Relaxed structures: Im-3m Ta(110) on R-3m RbLaO2(10-14)

12 cells of Ta(110) on 3 of RbLaO2(10-14), with [1-12] along [20-2-1]; the film is strained by −2.1% and −3.5% in the plane and +3.1% along its normal. The learned potential PET-MAD placed the film on the substrate, for up to three pairs of terminations. DFT then relaxed up to 6 Å on each side of the interface, with the rest of the substrate held and the rest of the film rigid, and the same atoms of each slab alone.

The interface (La21O42Rb21Ta60), relaxed in r2SCAN+rVV10:
144
Lattice="0 7.7844 0 -11.1671 0 0 0 0 43.2" pbc="T T F"
Rb -11.164 4.903 7.039
Rb -7.441 4.903 7.039
Rb -3.719 4.903 7.039
O -9.307 7.276 7.241
O -5.585 7.276 7.241
O -1.862 7.276 7.241
La -7.446 0.943 7.357
La -3.724 0.943 7.357
La -0.002 0.943 7.357
O -9.306 2.611 7.539
O -5.584 2.611 7.539
O -1.861 2.611 7.539
O -11.164 1.218 9.681
O -7.442 1.218 9.681
O -3.72 1.218 9.681
La -9.309 2.841 9.907
La -5.586 2.841 9.907
La -1.864 2.841 9.907
Rb -9.303 6.656 9.975
Rb -5.58 6.656 9.975
Rb -1.858 6.656 9.975
O -7.444 4.396 10.186
O -3.722 4.396 10.186
O 0 4.396 10.186
O -9.306 2.97 12.398
O -5.583 2.97 12.398
O -1.861 2.97 12.398
Rb -7.445 0.664 12.636
Rb -3.722 0.664 12.636
Rb 0 0.664 12.636
La -7.445 4.557 12.636
La -3.722 4.557 12.636
La 0 4.557 12.636
O -9.306 6.144 12.874
O -5.583 6.144 12.874
O -1.861 6.144 12.874
O -7.445 4.75 15.086
O -3.722 4.75 15.086
O 0 4.75 15.086
Rb -9.306 2.445 15.324
Rb -5.583 2.445 15.324
Rb -1.861 2.445 15.324
La -9.306 6.337 15.324
La -5.583 6.337 15.324
La -1.861 6.337 15.324
O -7.445 0.139 15.562
O -3.722 0.139 15.562
O 0 0.139 15.562
O -9.306 6.53 17.774
O -5.583 6.53 17.774
O -1.861 6.53 17.774
La -7.445 0.332 18.012
La -3.722 0.332 18.012
La 0 0.332 18.012
Rb -7.445 4.224 18.012
Rb -3.722 4.224 18.012
Rb 0 4.224 18.012
O -9.306 1.919 18.25
O -5.583 1.919 18.25
O -1.861 1.919 18.25
O -7.424 0.53 20.448
O -3.736 0.536 20.451
O -0.007 0.526 20.455
La -9.293 2.122 20.673
La -1.876 2.135 20.672
La -5.583 2.164 20.717
Rb -5.587 6.036 20.655
Rb -9.326 5.969 20.817
Rb -1.841 5.989 20.795
O -11.164 3.683 21.099
O -3.718 3.787 21.106
O -7.454 3.766 21.152
O -9.204 2.12 22.998
O -1.98 2.202 23.011
O -5.56 2.295 23.041
Rb -3.659 0.018 23.48
Rb -0.033 7.557 23.466
Rb -7.553 7.692 23.478
La -11.162 3.386 23.579
La -7.494 3.506 23.648
La -3.672 3.638 23.602
O -9.5 5.119 24.156
O -1.653 5.14 24.158
O -5.529 4.282 25.375
Ta -9.688 5.218 26.125
Ta -1.505 5.277 26.128
Ta -5.176 2.655 26.745
Ta -6.968 5.216 26.726
Ta -8.915 0.016 26.845
Ta -0.512 0.044 26.844
Ta -6.096 0.072 26.846
Ta -3.288 0.086 26.844
Ta -2.339 2.672 26.828
Ta -4.208 5.298 26.77
Ta -8.029 2.628 26.896
Ta -10.764 2.694 26.856
Ta -9.85 1.347 29.142
Ta -4.226 1.348 29.117
Ta -7.059 1.352 29.139
Ta -8.93 3.986 29.098
Ta -6.092 3.957 29.109
Ta -3.321 3.951 29.121
Ta -0.57 3.971 29.085
Ta -10.716 6.496 29.074
Ta -7.949 6.527 29.12
Ta -2.343 6.505 29.06
Ta -1.439 1.341 29.151
Ta -5.17 6.54 29.155
Ta -8.899 0.048 31.505
Ta -6.107 0.048 31.505
Ta -3.316 0.048 31.505
Ta -0.524 0.048 31.505
Ta -10.76 2.643 31.505
Ta -7.969 2.643 31.505
Ta -5.177 2.643 31.505
Ta -2.385 2.643 31.505
Ta -9.83 5.237 31.505
Ta -7.038 5.237 31.505
Ta -4.246 5.237 31.505
Ta -1.454 5.237 31.505
Ta -9.828 1.348 33.928
Ta -7.036 1.348 33.928
Ta -4.244 1.348 33.928
Ta -1.452 1.348 33.928
Ta -8.897 3.943 33.928
Ta -6.105 3.943 33.928
Ta -3.314 3.943 33.928
Ta -0.522 3.943 33.928
Ta -10.758 6.537 33.928
Ta -7.967 6.537 33.928
Ta -5.175 6.537 33.928
Ta -2.383 6.537 33.928
Ta -8.896 0.053 36.215
Ta -6.104 0.053 36.215
Ta -3.312 0.053 36.215
Ta -0.52 0.053 36.215
Ta -10.757 2.647 36.215
Ta -7.965 2.647 36.215
Ta -5.173 2.647 36.215
Ta -2.381 2.647 36.215
Ta -9.826 5.242 36.215
Ta -7.034 5.242 36.215
Ta -4.242 5.242 36.215
Ta -1.451 5.242 36.215

The strained slab of Im-3m Ta(110) alone (Ta60), relaxed in r2SCAN+rVV10:
60
Lattice="0 7.7844 0 -11.1671 0 0 0 0 23.04" pbc="T T F"
Ta -8.896 0.049 6.84
Ta -6.104 0.048 6.841
Ta -3.312 0.048 6.841
Ta -0.52 0.048 6.84
Ta -10.757 2.643 6.84
Ta -7.965 2.643 6.84
Ta -5.173 2.643 6.84
Ta -2.382 2.643 6.84
Ta -9.826 5.238 6.84
Ta -7.034 5.238 6.84
Ta -4.243 5.238 6.841
Ta -1.451 5.238 6.84
Ta -9.826 1.346 9.16
Ta -7.034 1.346 9.16
Ta -4.242 1.346 9.16
Ta -1.451 1.346 9.16
Ta -8.895 3.941 9.16
Ta -6.103 3.941 9.16
Ta -3.312 3.941 9.16
Ta -0.52 3.941 9.16
Ta -10.756 6.535 9.16
Ta -7.965 6.535 9.16
Ta -5.173 6.535 9.16
Ta -2.381 6.535 9.16
Ta -8.895 0.049 11.522
Ta -6.103 0.049 11.522
Ta -3.312 0.049 11.522
Ta -0.52 0.049 11.522
Ta -10.756 2.644 11.522
Ta -7.965 2.644 11.522
Ta -5.173 2.644 11.522
Ta -2.381 2.644 11.522
Ta -9.826 5.238 11.522
Ta -7.034 5.238 11.522
Ta -4.242 5.238 11.522
Ta -1.45 5.238 11.522
Ta -9.824 1.349 13.944
Ta -7.032 1.349 13.944
Ta -4.24 1.349 13.944
Ta -1.448 1.349 13.944
Ta -8.893 3.944 13.944
Ta -6.101 3.944 13.944
Ta -3.309 3.944 13.944
Ta -0.518 3.944 13.944
Ta -10.754 6.538 13.944
Ta -7.962 6.538 13.944
Ta -5.171 6.538 13.944
Ta -2.379 6.538 13.944
Ta -8.891 0.053 16.232
Ta -6.099 0.053 16.232
Ta -3.308 0.053 16.232
Ta -0.516 0.053 16.232
Ta -10.752 2.648 16.232
Ta -7.961 2.648 16.232
Ta -5.169 2.648 16.232
Ta -2.377 2.648 16.232
Ta -9.822 5.243 16.232
Ta -7.03 5.243 16.232
Ta -4.238 5.243 16.232
Ta -1.447 5.243 16.232
